Relaxed structures: Cmcm TiSi2(001) on I-42d CdGeAs2(110)

2 cells of TiSi2(001) on 1 of CdGeAs2(110), with [1-10] along [1-11]; the film is strained by +1.6% and −1.8% in the plane and +0.2% along its normal. The learned potential PET-MAD placed the film on the substrate, for up to three pairs of terminations. DFT then relaxed up to 6 Å on each side of the interface, with the rest of the substrate held and the rest of the film rigid, and the same atoms of each slab alone.

The interface (22 As, 11 Cd, 11 Ge, 28 Si and 14 Ti atoms), relaxed in r2SCAN+rVV10:
86
Lattice="7.0349 0 0 -1.9855 6.7489 0 0 0 48" pbc="T T F"
As 2.595 6.119 6.828
As -0.196 2.528 7.248
Cd 2.204 3.675 7.702
Ge 6.551 0.163 7.755
As -0.9 5.865 9.251
Cd 1.619 6.717 9.271
Ge 6.009 3.418 9.36
As 3.709 2.598 9.548
As 0.17 2.644 11.372
Cd 0.008 0.012 11.509
Ge 2.498 3.364 11.508
As 2.589 5.811 11.59
As 3.58 2.434 13.479
Ge 3.517 0 13.6
Cd -0.993 3.374 13.6
As -0.786 6.002 13.721
As 2.732 6.002 15.586
Ge 0 0 15.707
Cd 2.525 3.374 15.707
As 0.062 2.434 15.828
As -0.93 5.809 17.694
Cd 3.517 0 17.814
Ge -0.993 3.374 17.814
As 3.725 2.628 17.935
As 0.207 2.628 19.801
Cd 0 0 19.922
Ge 2.525 3.374 19.922
As 2.587 5.809 20.043
As 3.58 2.434 21.908
Ge 3.517 0 22.029
Cd -0.993 3.374 22.029
As -0.786 6.002 22.15
As 2.783 5.909 23.948
Ge -0.004 0.04 24.116
Cd 2.422 3.295 24.11
As -0.036 2.471 24.305
Cd 3.658 0.061 26.105
As -0.884 5.879 26.075
Ge 5.973 3.449 26.318
As 3.687 2.672 26.36
As 0.294 2.73 28.31
Cd -1.943 6.677 28.309
Ge 2.796 2.309 28.564
As 2.023 5.885 28.636
Si 4.244 2.997 30.382
Ti 1.529 4.045 30.434
Ti 2.587 0.594 30.477
Si -0.994 5.226 30.465
Si 3.338 6.311 30.472
Si 0.058 1.783 30.563
Si 2.681 2.515 32.17
Si -0.361 3.559 32.198
Si 1.678 5.871 32.219
Si 0.671 0.128 32.262
Ti 5.228 1.363 32.271
Ti 4.228 4.734 32.308
Ti 2.567 0.664 34.022
Si 0.135 1.86 34.011
Si 4.139 2.881 34.033
Ti 1.57 4.037 34.013
Si -0.855 5.222 34.037
Si 3.161 6.264 34.038
Si 0.641 0.174 35.814
Ti 5.249 1.349 35.813
Si 2.628 2.51 35.813
Si -0.352 3.548 35.814
Ti 4.256 4.724 35.813
Si 1.635 5.884 35.813
Ti 2.541 0.665 37.548
Ti 1.548 4.04 37.548
Si 0.122 1.843 37.571
Si 4.188 2.889 37.572
Si -0.871 5.217 37.571
Si 3.196 6.264 37.572
Si 2.636 2.511 39.333
Si 1.644 5.886 39.333
Si 0.636 0.16 39.39
Ti 5.228 1.352 39.355
Si -0.357 3.535 39.39
Ti 4.235 4.727 39.355
Ti 2.563 0.672 41.049
Ti 1.57 4.047 41.049
Si 0.13 1.821 41.095
Si -0.863 5.195 41.095
Si 3.971 2.884 41.247
Si 2.979 6.259 41.247

The strained slab of Cmcm TiSi2(001) alone (28 Si and 14 Ti atoms), relaxed in r2SCAN+rVV10:
42
Lattice="7.0349 0 0 -1.9855 6.7489 0 0 0 24" pbc="T T F"
Si 4.004 2.898 6.546
Si 3.012 6.273 6.546
Ti 2.584 0.689 6.737
Si 0.15 1.841 6.653
Ti 1.591 4.063 6.737
Si -0.843 5.215 6.654
Si 0.64 0.175 8.36
Ti 5.224 1.367 8.418
Si 2.66 2.526 8.44
Si -0.353 3.55 8.36
Ti 4.231 4.741 8.418
Si 1.667 5.9 8.44
Ti 2.565 0.681 10.226
Si 0.132 1.857 10.197
Si 4.181 2.907 10.216
Ti 1.572 4.055 10.226
Si -0.861 5.231 10.197
Si 3.188 6.282 10.216
Si 0.651 0.189 12.003
Ti 5.259 1.365 12.002
Si 2.638 2.526 12.002
Si -0.342 3.564 12.003
Ti 4.266 4.739 12.002
Si 1.645 5.9 12.002
Ti 2.551 0.681 13.737
Ti 1.558 4.056 13.737
Si 0.132 1.858 13.759
Si 4.198 2.905 13.761
Si -0.861 5.233 13.759
Si 3.206 6.28 13.761
Ti 5.238 1.368 15.544
Si 2.647 2.527 15.521
Ti 4.245 4.742 15.544
Si 1.654 5.902 15.521
Si 0.646 0.176 15.578
Si -0.347 3.55 15.578
Ti 2.573 0.688 17.238
Ti 1.58 4.063 17.238
Si 0.14 1.837 17.283
Si -0.852 5.211 17.283
Si 3.981 2.9 17.436
Si 2.989 6.274 17.436
